Relaxed point defects in SrNb6O16 (Amm2)

Each is one defect in a periodic cell, named by the atoms that it adds and removes. Nearby atoms may have rearranged, and its site needn't be the most stable one. Unless it was free, the lattice is the bulk crystal's, which may come from another functional.

One O vacancy (Nb18O47Sr3, charge +2), loosely relaxed in r2SCAN:
68
Lattice="-3.8622 -5.1802 7.4196 -3.8622 5.1802 7.4196 -11.5867 0 0" pbc="T T T"
O -3.837 -0.163 2.636
O -11.538 0.235 2.621
O -7.695 0.075 2.668
Nb -9.6 -0.043 2.76
Nb -1.875 0.071 2.786
Nb -5.729 0.005 2.855
O -9.649 -1.353 4.219
O -13.415 -1.282 4.229
O -5.837 -1.315 4.299
O -13.548 1.328 4.267
O -5.731 1.316 4.269
O -9.61 1.288 4.466
Nb -9.679 3.271 4.78
Nb -13.527 -3.281 4.945
Nb -9.647 -3.429 4.966
Nb -13.518 3.337 5.047
Nb -5.839 3.35 5.012
O -11.591 -3.422 5.209
Nb -5.804 -3.227 5.172
O -3.843 3.449 5.198
O -7.703 -3.42 5.398
O -7.81 3.272 5.431
O -3.843 -3.436 5.455
O -11.451 3.239 5.505
Nb -9.654 -0.21 5.929
O -3.836 -0.088 5.874
Nb -13.517 0.042 5.932
O -11.542 0.09 5.945
Nb -5.787 0.049 6.005
O -7.714 0.07 5.962
O -13.446 -1.976 6.542
O -9.661 -2.079 6.599
O -13.594 2.044 6.617
O -5.679 2.038 6.598
O -5.828 -1.946 6.655
Sr -15.425 -5.099 7.419
Sr -7.758 5.03 7.439
Sr -11.53 5.085 7.417
O -9.645 0.124 7.917
O -13.54 -0.006 7.99
O -5.709 0.046 8.054
O -7.797 2.061 8.436
O -15.478 -2.137 8.547
Nb -13.637 -1.995 8.515
O -13.387 -3.903 8.583
O -11.589 1.939 8.61
Nb -5.922 1.991 8.64
O -5.669 3.908 8.627
O -9.589 -3.847 8.686
O -5.946 -3.824 8.666
O -11.608 -1.878 8.668
Nb -9.766 -1.924 8.684
Nb -13.647 1.842 8.67
O -9.708 3.813 8.666
O -13.528 3.857 8.727
Nb -5.906 -1.847 8.758
O -7.759 -1.742 8.798
O -15.478 1.909 8.881
Nb -9.761 1.875 8.925
O -13.608 -1.389 10.469
O -9.776 -1.459 10.609
O -5.571 -1.46 10.626
O -13.366 1.405 10.573
O -6.02 1.514 10.557
O -9.603 1.456 10.71
O -13.505 -0.036 13.146
O -17.301 -0.021 13.191
O -9.681 -0.023 13.231

One Sr vacancy (Nb18O48Sr2, charge -2), loosely relaxed in r2SCAN:
68
Lattice="-3.8622 -5.1802 7.4196 -3.8622 5.1802 7.4196 -11.5867 0 0" pbc="T T T"
O -7.72 -0.005 2.61
O -11.596 0.005 2.678
Nb -9.702 0.006 2.724
O -3.891 0 2.66
Nb -5.811 -0.002 2.831
Nb -1.918 -0.011 2.75
O -13.499 -1.296 4.257
O -9.648 -1.296 4.267
O -5.851 -1.306 4.273
O -13.499 1.288 4.26
O -9.645 1.294 4.267
O -5.848 1.298 4.275
Nb -9.655 -3.279 5.042
O -3.871 -3.289 5.044
Nb -13.521 3.314 5.047
Nb -9.644 3.283 5.045
O -3.865 3.285 5.044
Nb -13.533 -3.326 5.054
Nb -5.789 -3.335 5.059
Nb -5.772 3.325 5.062
O -11.566 -3.412 5.4
O -7.742 -3.441 5.418
O -11.567 3.407 5.405
O -7.739 3.436 5.415
Nb -13.546 -0.002 5.935
O -11.6 -0.002 5.94
O -7.727 -0.002 5.939
O -3.881 -0.004 5.884
Nb -9.678 -0.003 5.962
Nb -5.819 -0.005 5.981
O -13.565 -2.014 6.588
O -9.624 -1.983 6.616
O -5.774 -2.016 6.61
O -13.569 2.009 6.589
O -9.624 1.981 6.614
O -5.776 2.01 6.614
Sr -7.705 5.177 7.416
O -13.551 0 8.003
O -9.66 -0.002 8.031
O -5.79 -0.006 8.026
O -9.643 -3.858 8.624
O -11.568 -1.902 8.611
O -11.581 1.9 8.613
O -9.645 3.856 8.62
O -13.437 -3.839 8.692
O -5.907 -3.838 8.691
O -15.417 -1.954 8.701
Nb -13.453 -1.902 8.686
Nb -9.588 -1.909 8.719
Nb -5.71 -1.929 8.71
O -15.432 1.94 8.705
Nb -13.488 1.912 8.686
Nb -9.623 1.907 8.715
Nb -5.746 1.908 8.717
O -13.447 3.841 8.69
O -5.904 3.828 8.696
O -7.704 -1.847 8.804
O -7.718 1.846 8.807
O -13.488 -1.5 10.608
O -9.806 -1.508 10.618
O -5.658 -1.492 10.613
O -13.491 1.497 10.608
O -9.811 1.497 10.618
O -5.666 1.48 10.617
O -17.435 -0.004 13.161
O -13.528 -0.002 13.215
O -9.589 -0.004 13.178
Sr -15.475 0 14.829

One Nb vacancy (Nb17O48Sr3, charge -5), loosely relaxed in r2SCAN:
68
Lattice="-3.8622 -5.1802 7.4196 -3.8622 5.1802 7.4196 -11.5867 0 0" pbc="T T T"
Sr -11.518 0 0.113
Sr -7.736 -0.005 0.087
O -11.711 0.021 2.489
O -7.643 0.007 2.519
O -3.867 0.01 2.496
Nb -5.882 0.001 2.831
Nb -1.89 0.001 2.831
O -13.547 -1.331 4.256
O -5.784 -1.321 4.309
O -13.55 1.333 4.26
O -5.78 1.324 4.311
O -9.628 -1.381 4.351
O -9.638 1.381 4.351
Nb -9.655 -3.266 4.967
Nb -5.783 -3.309 5.03
Nb -9.659 3.26 4.964
Nb -5.785 3.312 5.027
Nb -13.504 -3.297 5.056
Nb -13.508 3.296 5.055
O -7.71 -3.445 5.346
O -7.71 3.45 5.334
O -11.599 -3.388 5.393
O -3.852 -3.394 5.438
O -11.6 3.39 5.4
O -3.851 3.398 5.442
Nb -9.652 -0.002 5.715
O -11.589 0.003 5.887
O -3.87 0 5.862
Nb -13.514 0.002 5.998
O -7.712 0.001 5.955
Nb -5.793 0.003 6.011
O -5.82 -1.979 6.634
O -13.505 -1.93 6.582
O -13.508 1.933 6.584
O -5.822 1.986 6.636
O -9.639 -2.1 6.679
O -9.624 2.106 6.68
Sr -7.772 5.177 7.422
O -9.686 0.002 7.906
O -13.545 0.001 8.016
O -5.719 0.002 8.05
O -13.475 -3.797 8.284
O -13.48 3.798 8.292
O -9.607 -3.826 8.647
O -5.877 -3.838 8.55
Nb -9.665 -1.896 8.613
Nb -9.654 1.895 8.614
O -5.872 3.84 8.559
O -15.463 -1.967 8.72
Nb -13.515 -2.016 8.668
Nb -5.806 -1.942 8.704
Nb -5.797 1.942 8.707
O -15.46 1.967 8.728
Nb -13.506 2.016 8.67
O -9.607 3.828 8.653
O -11.578 -1.873 8.818
O -7.719 -1.797 8.786
O -7.714 1.803 8.795
O -11.574 1.879 8.809
O -9.606 -1.464 10.648
O -5.768 -1.48 10.645
O -13.58 -1.436 10.592
O -13.571 1.436 10.593
O -9.617 1.466 10.649
O -5.769 1.477 10.647
O -17.377 0.001 13.145
O -13.543 0.002 13.22
O -9.626 0 13.238

One interstitial O atom (Nb18O49Sr3, charge -2), loosely relaxed in r2SCAN:
70
Lattice="-3.8622 -5.1802 7.4196 -3.8622 5.1802 7.4196 -11.5867 0 0" pbc="T T T"
O -7.734 -0.024 2.571
O -11.603 -0.149 2.659
O -3.875 0.225 2.67
Nb -5.712 -0.282 2.822
Nb -9.602 0.042 2.857
Nb -1.909 0.037 2.85
O -13.637 -1.276 4.298
O -9.622 -1.283 4.316
O -5.855 1.175 4.318
O -13.494 1.331 4.311
O -9.714 1.305 4.331
O -6.416 -1.224 4.482
Nb -5.748 -3.179 4.686
Nb -9.583 -3.287 4.993
Nb -13.535 3.347 4.999
Nb -13.516 -3.26 5.067
Nb -5.816 3.32 5.091
Nb -9.671 3.279 5.177
O -11.615 -3.358 5.313
O -7.697 -3.404 5.316
O -3.959 -3.417 5.319
O -3.855 3.403 5.376
O -11.63 3.494 5.436
O -7.777 3.359 5.505
O -11.688 -0.076 5.908
O -3.95 -0.037 5.912
Nb -13.686 -0.003 6.032
Nb -5.997 0.053 6.014
Nb -9.823 -0.029 6.093
O -7.852 0.137 6.196
O -13.547 1.984 6.64
O -5.75 2.036 6.645
O -13.615 -2.008 6.657
O -9.663 -2.04 6.65
O -5.787 -1.994 6.656
O -9.812 1.962 6.694
Sr -3.906 -5.164 7.417
Sr -11.59 -5.058 7.444
Sr -7.706 -5.013 7.407
O -13.556 0.026 8.095
O -9.827 -0.033 8.12
O -5.737 0.04 8.092
O -9.643 3.942 8.427
O -7.708 1.707 8.517
Nb -5.703 -1.903 8.593
O -13.545 3.942 8.6
O -9.685 -3.904 8.713
O -5.72 -3.871 8.68
O -13.633 -3.826 8.738
O -11.605 -2.021 8.651
Nb -9.578 -1.988 8.748
O -7.702 -1.947 8.741
Nb -13.394 2.015 8.657
Nb -5.703 1.954 8.729
O -5.984 3.883 8.689
O -15.436 -1.875 8.818
Nb -13.448 -1.861 8.806
Nb -9.506 1.921 8.841
O -15.436 2.075 8.788
O -11.557 2.122 8.8
O -8.781 3.009 10.483
O -9.734 -1.643 10.648
O -5.816 -1.451 10.63
O -9.939 0.948 10.582
O -13.516 1.496 10.594
O -5.876 1.544 10.631
O -13.471 -1.527 10.715
O -9.682 -0.056 13.184
O -13.532 0.04 13.204
O -17.43 0.068 13.241

One interstitial Sr atom (Nb18O48Sr4, charge +2), loosely relaxed in r2SCAN:
70
Lattice="-3.8622 -5.1802 7.4196 -3.8622 5.1802 7.4196 -11.5867 0 0" pbc="T T T"
O -11.591 0.011 2.557
O -7.711 -0.004 2.576
O -3.858 -0.002 2.648
Nb -9.635 -0.002 2.785
Nb -5.771 -0.002 2.811
Nb -1.91 0.002 2.802
O -13.492 -1.303 4.245
O -9.681 -1.304 4.245
O -13.494 1.303 4.247
O -9.676 1.301 4.247
O -5.846 -1.305 4.252
O -5.844 1.303 4.253
Nb -9.635 -3.309 4.997
Nb -5.835 -3.261 5.008
Nb -13.437 -3.249 5.046
Nb -13.456 3.244 5.05
Nb -9.655 3.305 5
Nb -5.85 3.263 5.001
O -3.858 -3.466 5.144
O -3.856 3.47 5.144
O -11.55 -3.381 5.422
O -7.734 -3.409 5.4
O -11.559 3.378 5.435
O -7.737 3.408 5.385
O -3.898 -0.005 5.849
O -11.621 0.004 5.932
O -7.746 -0.003 5.926
Nb -13.636 -0.004 5.978
Nb -9.765 0.004 5.967
Nb -5.901 0 5.998
O -13.58 -1.994 6.593
O -9.61 -1.99 6.586
O -5.763 -2.003 6.598
O -13.594 1.99 6.594
O -9.601 1.993 6.586
O -5.757 2.003 6.598
Sr -11.573 5.172 7.412
O -13.559 -0.001 8.034
O -9.689 0.003 8.035
O -5.788 0 8.056
O -13.503 -3.871 8.617
O -9.602 -3.89 8.597
O -5.857 -3.88 8.601
O -11.549 -1.989 8.633
Nb -9.579 -1.973 8.596
O -11.556 2.005 8.61
Nb -9.593 1.969 8.606
Nb -5.663 1.972 8.646
O -13.521 3.87 8.616
O -9.599 3.889 8.599
O -5.844 3.886 8.596
O -15.403 -2.033 8.655
Nb -5.651 -1.967 8.651
Nb -13.406 -1.922 8.693
Nb -13.421 1.92 8.692
O -15.407 2.013 8.684
O -7.693 -1.815 8.813
O -7.694 1.822 8.817
Sr -7.687 0 10.547
O -13.515 -1.479 10.587
O -9.723 -1.488 10.574
O -5.683 -1.499 10.602
O -13.484 1.471 10.587
O -9.73 1.487 10.576
O -5.688 1.497 10.603
O -17.371 0.001 13.126
O -9.638 -0.001 13.112
O -13.52 -0.002 13.152
Sr -11.572 -0.005 14.806
Sr -7.711 0.013 14.812

One interstitial Nb atom (Nb19O48Sr3, charge +5), loosely relaxed in r2SCAN:
70
Lattice="-3.8622 -5.1802 7.4196 -3.8622 5.1802 7.4196 -11.5867 0 0" pbc="T T T"
O -11.569 0.01 2.52
O -7.675 -0.002 2.504
O -3.835 -0.005 2.736
Nb -9.558 -0.004 2.791
Nb -5.695 0.001 2.845
Nb -1.845 0 2.823
O -13.496 -1.351 4.222
O -9.64 -1.302 4.242
O -9.637 1.297 4.244
O -13.494 1.354 4.222
O -5.853 -1.339 4.263
O -5.846 1.338 4.264
Nb -9.577 -3.335 4.94
Nb -9.589 3.331 4.937
Nb -5.735 -3.27 5.019
Nb -5.742 3.28 5.021
Nb -13.45 -3.262 5.057
Nb -13.46 3.254 5.056
O -11.591 -3.368 5.221
O -11.597 3.366 5.24
O -7.696 3.38 5.247
O -7.692 -3.382 5.267
O -3.87 -3.431 5.408
O -3.867 3.436 5.404
O -11.634 0.004 5.837
O -3.885 -0.004 5.817
Nb -9.79 0 5.942
Nb -13.639 -0.001 5.976
O -7.751 -0.001 6.018
Nb -5.911 0.004 6.015
O -13.539 -2.011 6.627
O -9.68 -2.038 6.602
O -13.554 2.009 6.629
O -9.669 2.039 6.602
O -5.802 -2.021 6.652
O -5.805 2.027 6.651
O -13.545 -0.001 8.022
O -9.911 0.001 7.995
O -5.551 0.004 8.029
O -13.499 -3.857 8.587
Nb -9.737 -1.969 8.555
Nb -5.666 -1.968 8.641
Nb -9.738 1.969 8.555
Nb -5.667 1.968 8.646
O -5.954 3.845 8.645
O -13.51 3.853 8.591
O -9.461 -3.843 8.653
O -5.97 -3.84 8.651
Nb -13.484 -1.939 8.695
O -7.727 -1.348 8.653
O -7.725 1.352 8.657
Nb -13.492 1.931 8.699
O -9.459 3.841 8.653
O -15.449 -2.062 8.928
O -11.556 -2.043 8.915
O -11.559 2.057 8.896
O -15.45 2.052 8.951
Nb -7.724 0 10.059
O -13.507 -1.405 10.571
O -9.289 -1.307 10.567
O -6.166 -1.307 10.582
O -9.29 1.302 10.571
O -6.164 1.311 10.585
O -13.483 1.397 10.573
O -17.352 0.001 13.129
O -9.673 -0.001 13.117
O -13.525 -0.002 13.157
Sr -19.29 0.002 14.807
Sr -15.417 -0.013 14.809
Sr -11.566 -0.004 14.78

One interstitial Nb atom (Nb19O48Sr3, charge +4, atomic moments summing to 0.9 μB), loosely relaxed in r2SCAN:
70
Lattice="-3.8622 -5.1802 7.4196 -3.8622 5.1802 7.4196 -11.5867 0 0" pbc="T T T"
O -11.57 0.02 2.518
O -7.681 -0.003 2.502
O -3.837 -0.008 2.717
Nb -9.566 -0.005 2.786
Nb -5.701 -0.003 2.83
Nb -1.85 -0.009 2.819
O -13.487 -1.349 4.226
O -9.643 -1.306 4.231
O -9.638 1.305 4.231
O -5.848 1.338 4.248
O -13.49 1.351 4.225
O -5.856 -1.337 4.251
Nb -9.601 -3.329 4.966
Nb -5.761 -3.274 5.033
Nb -9.607 3.324 4.959
Nb -5.761 3.277 5.02
Nb -13.462 -3.271 5.066
Nb -13.468 3.251 5.064
O -11.58 -3.365 5.262
O -7.7 -3.393 5.272
O -11.587 3.362 5.276
O -7.7 3.394 5.252
O -3.862 -3.472 5.357
O -3.86 3.474 5.361
O -11.63 0.004 5.816
O -3.875 -0.002 5.782
Nb -9.778 0.005 5.942
Nb -13.629 -0.001 5.962
O -7.747 -0.001 5.995
Nb -5.9 -0.002 5.982
O -13.56 -2.005 6.622
O -9.648 -2.023 6.601
O -5.788 -2.028 6.629
O -13.573 2.003 6.626
O -9.639 2.029 6.6
O -5.792 2.029 6.63
Sr -11.552 5.158 7.394
O -13.536 -0.001 8.018
O -9.938 0.005 7.972
O -5.516 -0.002 7.968
O -13.502 -3.855 8.582
O -9.478 -3.836 8.64
O -5.954 -3.828 8.648
Nb -9.706 -1.944 8.583
Nb -9.716 1.942 8.59
O -13.527 3.849 8.592
O -9.485 3.841 8.637
O -5.927 3.834 8.645
Nb -13.49 -1.934 8.703
Nb -5.701 -1.934 8.67
O -7.721 -1.361 8.683
O -7.719 1.386 8.689
Nb -13.504 1.921 8.712
Nb -5.703 1.929 8.657
O -15.455 -2.035 8.905
O -11.554 -2.033 8.883
O -15.46 2.015 8.941
O -11.564 2.054 8.863
Nb -7.712 0.009 10.193
O -13.509 -1.412 10.579
O -9.336 -1.358 10.565
O -6.103 -1.356 10.596
O -13.481 1.404 10.585
O -9.34 1.369 10.565
O -6.105 1.36 10.599
O -9.681 0 13.136
O -17.33 0 13.15
O -13.521 -0.002 13.169
Sr -11.566 -0.009 14.793
Sr -7.707 0.004 14.798

O in place of one Sr atom (Nb18O49Sr2, charge -2), loosely relaxed in r2SCAN:
69
Lattice="-3.8622 -5.1802 7.4196 -3.8622 5.1802 7.4196 -11.5867 0 0" pbc="T T T"
Sr -3.817 0.003 0.011
O -11.602 -0.071 2.649
O -7.716 0.081 2.612
Nb -9.71 0.016 2.709
Nb -5.815 -0.14 2.751
O -3.904 -0.108 2.762
Nb -1.915 0.02 2.803
O -13.44 -1.284 4.302
O -9.63 -1.297 4.257
O -5.947 -1.292 4.343
O -5.876 1.226 4.282
O -13.498 1.301 4.286
O -9.682 1.29 4.261
O -3.833 -3.103 4.918
Nb -13.48 -3.299 5.035
Nb -9.583 -3.291 5.009
Nb -5.866 3.072 4.95
Nb -5.706 -3.215 5.067
Nb -13.624 3.345 5.095
Nb -9.687 3.296 5.076
O -3.918 3.203 5.175
O -7.702 -3.467 5.376
O -11.543 -3.397 5.393
O -11.572 3.432 5.383
O -7.673 3.475 5.5
Nb -9.756 -0.008 5.935
O -3.902 -0.011 5.862
Nb -13.627 -0.017 5.967
O -11.617 -0.024 5.966
O -7.748 0.004 6.011
Nb -5.896 -0.021 6.059
O -13.601 -2.021 6.622
O -9.582 -2.003 6.589
O -13.544 1.989 6.606
O -9.602 1.975 6.582
O -5.76 -1.983 6.706
O -5.778 1.961 6.655
Sr -11.613 -5.092 7.401
O -13.592 -0.013 8.04
O -9.72 -0.028 8.021
O -5.731 0.01 8.104
O -11.542 -2.029 8.506
O -9.547 -3.903 8.65
O -11.542 1.872 8.553
O -9.677 3.842 8.601
O -13.505 -3.842 8.689
Nb -13.369 -1.903 8.702
Nb -9.503 -1.95 8.658
Nb -9.517 1.824 8.715
Nb -13.375 1.928 8.664
O -15.376 2.043 8.708
Nb -5.634 1.968 8.723
O -5.941 3.85 8.728
O -13.363 3.858 8.68
O -5.983 -3.792 8.816
O -15.387 -1.976 8.842
Nb -5.632 -1.893 8.774
O -7.681 -1.77 8.799
O -7.669 1.829 8.769
O -9.874 -1.639 10.531
O -9.813 1.619 10.545
O -13.362 -1.516 10.636
O -13.46 1.48 10.59
O -5.62 1.472 10.618
O -5.748 -1.451 10.684
O -9.434 -0.04 12.459
O -17.472 0.031 13.181
O -13.512 -0.001 13.225
O -9.297 0.418 13.858

O in place of one Sr atom (Nb18O49Sr2, charge -4), loosely relaxed in r2SCAN:
69
Lattice="-3.8622 -5.1802 7.4196 -3.8622 5.1802 7.4196 -11.5867 0 0" pbc="T T T"
O -11.575 -0.071 2.631
O -7.711 0.05 2.58
Nb -9.647 0.028 2.744
Nb -5.768 -0.102 2.848
Nb -1.868 -0.075 2.778
O -3.884 0.007 2.759
O -3.915 -2.694 4.171
O -13.402 -1.298 4.312
O -9.63 -1.288 4.29
O -6.017 -1.309 4.321
O -13.478 1.257 4.269
O -9.685 1.268 4.286
O -5.868 1.251 4.3
Nb -9.636 -3.28 5.046
Nb -13.522 3.313 5.037
O -3.864 3.271 4.982
Nb -9.655 3.25 5.128
Nb -5.785 3.255 5.063
Nb -13.918 -3.289 5.162
Nb -5.5 -3.331 5.162
O -11.515 -3.43 5.448
O -11.579 3.302 5.424
O -7.744 3.299 5.411
O -7.733 -3.471 5.488
O -3.901 -0.062 5.857
Nb -13.61 0.004 5.949
O -11.624 0.02 5.99
Nb -9.75 -0.013 6.004
O -7.757 0.042 6.035
Nb -5.895 0.028 6.005
O -3.899 -3.852 6.221
O -13.569 -1.996 6.621
O -9.61 -1.959 6.643
O -5.782 -1.992 6.631
O -13.632 2.004 6.605
O -9.638 1.953 6.665
O -5.734 2.001 6.653
Sr -11.619 -5.099 7.374
Sr -7.679 5.14 7.389
O -13.58 0.001 8.033
O -9.734 -0.04 8.081
O -5.734 -0.024 8.058
O -9.589 -3.911 8.612
O -11.559 -1.98 8.599
O -11.583 1.891 8.615
O -5.929 -3.879 8.712
O -13.481 -3.817 8.73
O -15.398 -1.988 8.712
Nb -9.533 -1.974 8.721
Nb -5.659 -1.981 8.71
Nb -13.459 1.949 8.688
O -9.614 3.781 8.718
O -13.413 3.867 8.669
Nb -13.403 -1.869 8.752
O -7.679 -1.824 8.815
O -7.72 1.711 8.811
O -15.426 1.988 8.775
O -5.995 3.753 8.782
Nb -9.602 1.792 8.864
Nb -5.719 1.813 8.88
O -9.827 -1.596 10.591
O -13.483 -1.515 10.65
O -5.636 -1.524 10.597
O -13.466 1.497 10.6
O -9.86 1.378 10.681
O -5.661 1.371 10.7
O -17.344 -0.052 13.078
O -9.699 -0.095 13.073
O -13.516 -0.092 13.263

O in place of one Sr atom (Nb18O49Sr2, charge -1, atomic moments summing to 0.8 μB), loosely relaxed in r2SCAN:
69
Lattice="-3.8622 -5.1802 7.4196 -3.8622 5.1802 7.4196 -11.5867 0 0" pbc="T T T"
O -7.728 0.024 2.589
O -11.625 -0.057 2.659
Nb -5.838 -0.138 2.682
Nb -9.746 0.003 2.686
O -3.919 -0.105 2.756
Nb -1.948 0.024 2.808
O -9.675 1.276 4.247
O -13.464 -1.288 4.301
O -9.632 -1.308 4.251
O -5.95 -1.258 4.343
O -5.911 1.205 4.268
O -13.522 1.305 4.288
O -3.858 -3.191 4.92
Nb -5.881 2.998 4.898
Nb -13.459 -3.302 5.045
Nb -9.557 -3.303 5.024
Nb -5.72 -3.083 5.035
Nb -13.644 3.339 5.114
Nb -9.702 3.288 5.064
O -3.962 3.275 5.176
O -11.526 -3.401 5.375
O -11.581 3.417 5.361
O -7.652 -3.531 5.45
O -7.63 3.529 5.469
O -3.913 0.002 5.847
Nb -9.766 -0.01 5.908
Nb -13.642 -0.02 5.963
O -11.622 -0.013 5.965
O -7.75 -0.014 6.021
Nb -5.905 -0.004 6.094
O -13.625 -2.028 6.614
O -9.563 -2.008 6.575
O -13.589 1.993 6.6
O -9.55 1.982 6.558
O -5.73 -1.959 6.708
O -5.784 1.965 6.669
Sr -11.629 -5.122 7.384
Sr -7.692 5.158 7.445
O -13.586 -0.016 8.038
O -9.739 -0.02 8.008
O -5.729 0.01 8.128
O -11.536 -2.028 8.484
O -11.533 1.924 8.469
Nb -9.494 -1.928 8.644
O -9.646 3.836 8.565
O -9.562 -3.897 8.655
O -13.494 -3.848 8.683
Nb -13.355 -1.904 8.7
Nb -9.506 1.81 8.707
Nb -13.351 1.916 8.672
Nb -5.615 1.969 8.738
O -13.409 3.846 8.663
O -5.939 3.85 8.722
O -5.988 -3.789 8.802
Nb -5.619 -1.887 8.811
O -7.682 -1.769 8.769
O -7.674 1.808 8.812
O -15.367 2.004 8.761
O -15.381 -1.972 8.893
O -9.847 -1.562 10.52
O -9.879 1.655 10.543
O -13.324 -1.533 10.631
O -13.361 1.487 10.601
O -5.636 1.477 10.634
O -5.794 -1.459 10.696
O -9.414 -0.017 12.649
O -17.464 0.026 13.191
O -13.513 -0.015 13.216
O -9.183 0.414 13.893

O in place of one Nb atom (Nb17O49Sr3, charge -1), loosely relaxed in r2SCAN:
69
Lattice="-3.8622 -5.1802 7.4196 -3.8622 5.1802 7.4196 -11.5867 0 0" pbc="T T T"
O -11.56 -0.285 2.573
O -7.699 -0.079 2.616
O -3.813 0.308 2.595
Nb -9.61 0.015 2.776
Nb -1.885 0.005 2.81
Nb -5.711 -0.041 2.889
O -9.629 -1.334 4.247
O -5.602 -1.278 4.237
O -9.741 1.283 4.233
O -13.644 -1.255 4.302
O -13.346 1.318 4.277
O -5.778 1.264 4.306
Nb -9.582 3.346 4.906
Nb -9.869 -3.294 4.993
O -7.737 3.207 4.984
Nb -13.437 3.384 4.984
O -7.551 -3.296 5.073
Nb -13.737 -3.243 5.064
Nb -5.727 3.263 5.171
O -3.862 -3.559 5.342
O -3.777 3.306 5.392
O -11.508 3.494 5.37
O -11.614 -3.402 5.498
O -7.695 0.014 5.834
O -11.53 -0.131 5.932
Nb -9.547 -0.111 5.949
Nb -5.698 -0.053 5.998
Nb -13.417 0.082 5.977
O -3.815 0.141 6.039
O -9.424 -2.114 6.547
O -13.55 -1.952 6.628
O -13.344 2.032 6.614
O -9.603 1.989 6.584
O -5.733 -1.91 6.683
O -5.959 1.987 6.695
Sr -3.877 5.099 7.352
Sr -11.517 5.177 7.414
Sr -7.654 -4.598 7.479
O -9.602 -0.049 7.992
O -13.406 0.085 8.048
O -5.912 0.063 8.103
Nb -9.676 1.996 8.479
O -15.544 2.108 8.51
Nb -13.377 -1.873 8.635
Nb -5.622 -1.909 8.597
O -13.409 3.879 8.568
O -9.481 3.912 8.551
O -5.526 -3.874 8.701
O -13.548 -3.836 8.678
O -9.786 -3.799 8.673
O -7.636 -2.177 8.652
O -11.525 -1.853 8.69
O -15.367 -1.739 8.725
Nb -13.717 1.974 8.657
O -6.077 3.834 8.734
Nb -9.496 -1.906 8.833
Nb -6.016 1.905 8.821
O -11.493 2.028 8.983
O -7.92 1.745 9.239
O -13.563 -1.383 10.546
O -13.741 1.509 10.548
O -9.486 -1.433 10.648
O -5.799 -1.426 10.602
O -10.724 0.905 10.633
O -5.578 1.541 10.627
O -10.411 1.56 11.68
O -13.332 0.069 13.148
O -17.332 0.01 13.231
O -9.791 -0.337 13.476

O in place of one Nb atom (Nb17O49Sr3, charge -3), loosely relaxed in r2SCAN:
69
Lattice="-3.8622 -5.1802 7.4196 -3.8622 5.1802 7.4196 -11.5867 0 0" pbc="T T T"
Sr -3.896 -0.013 0.019
Sr -11.499 0.049 0.079
O -11.599 -0.082 2.555
O -3.964 -0.034 2.627
O -7.848 -0.223 2.701
Nb -5.79 0.022 2.836
Nb -1.763 0.01 2.806
O -9.04 -0.939 2.98
O -13.614 -1.33 4.227
O -13.526 1.329 4.221
O -5.883 -1.299 4.326
O -9.635 1.342 4.347
O -5.907 1.313 4.294
O -9.139 -1.295 4.376
Nb -9.667 3.172 4.924
Nb -9.669 -3.367 5.025
Nb -13.547 -3.284 5.007
Nb -5.804 3.327 5.041
Nb -5.809 -3.279 5.074
Nb -13.521 3.29 5.086
O -11.617 -3.334 5.321
O -11.581 3.45 5.328
O -7.687 -3.482 5.444
O -7.74 3.44 5.372
O -3.851 3.359 5.438
O -3.874 -3.396 5.456
O -11.603 -0.099 5.785
O -3.914 0.046 5.84
Nb -9.764 0.105 5.9
Nb -13.642 -0.036 5.958
Nb -5.912 0.002 6.024
O -7.745 0.097 6.127
O -13.4 1.861 6.519
O -13.534 -1.957 6.578
O -9.679 -1.978 6.565
O -5.801 -1.969 6.645
O -5.785 2.004 6.628
O -9.746 2.04 6.683
Sr -11.627 5.157 7.447
O -13.608 0.027 8.001
O -9.736 0.028 8.024
O -13.508 3.755 7.983
O -5.736 0.002 8.086
O -13.431 -3.813 8.376
O -5.878 -3.867 8.635
Nb -9.651 -1.862 8.624
Nb -13.439 2.016 8.612
O -9.687 3.871 8.632
O -5.888 3.878 8.597
O -9.829 -3.854 8.714
O -15.472 -2.031 8.737
Nb -13.481 -2.014 8.653
O -7.753 -1.958 8.652
Nb -5.766 -1.915 8.747
Nb -9.595 1.936 8.714
O -7.723 1.894 8.67
Nb -5.717 1.959 8.692
O -11.582 -1.8 8.764
O -11.578 1.915 8.836
O -15.44 2.039 8.774
O -9.593 -1.508 10.621
O -5.862 -1.499 10.641
O -13.56 -1.437 10.575
O -5.871 1.477 10.593
O -13.569 1.568 10.624
O -9.601 1.508 10.663
O -17.38 0.029 13.085
O -13.54 0.041 13.227
O -9.616 -0.024 13.241
